Relaxed crystal structures

LiCuZnGa (F-43m), relaxed in r2SCAN:
{"group": "F-43m", "cell": {"a": 5.922}, "sites": [["Cu", "4a", 0, 0, 0], ["Li", "4b", 0.5, 0.5, 0.5], ["Ga", "4c", 0.25, 0.25, 0.25], ["Zn", "4d", 0.75, 0.75, 0.75]]}

LiCu2Ga (P63/mmc), relaxed in r2SCAN:
{"group": "P6_3/mmc", "cell": {"a": 4.117, "c": 7.482}, "sites": [["Ga", "2a", 0, 0, 0], ["Li", "2c", "1/3", "2/3", 0.25], ["Cu", "4f", "1/3", "2/3", 0.5804]]}

LiCu2Ga (P63/mmc), relaxed in r2SCAN:
{"group": "P6_3/mmc", "cell": {"a": 4.088, "c": 7.264}, "sites": [["Li", "2a", 0, 0, 0], ["Ga", "2c", "1/3", "2/3", 0.25], ["Cu", "4f", "1/3", "2/3", 0.5861]]}
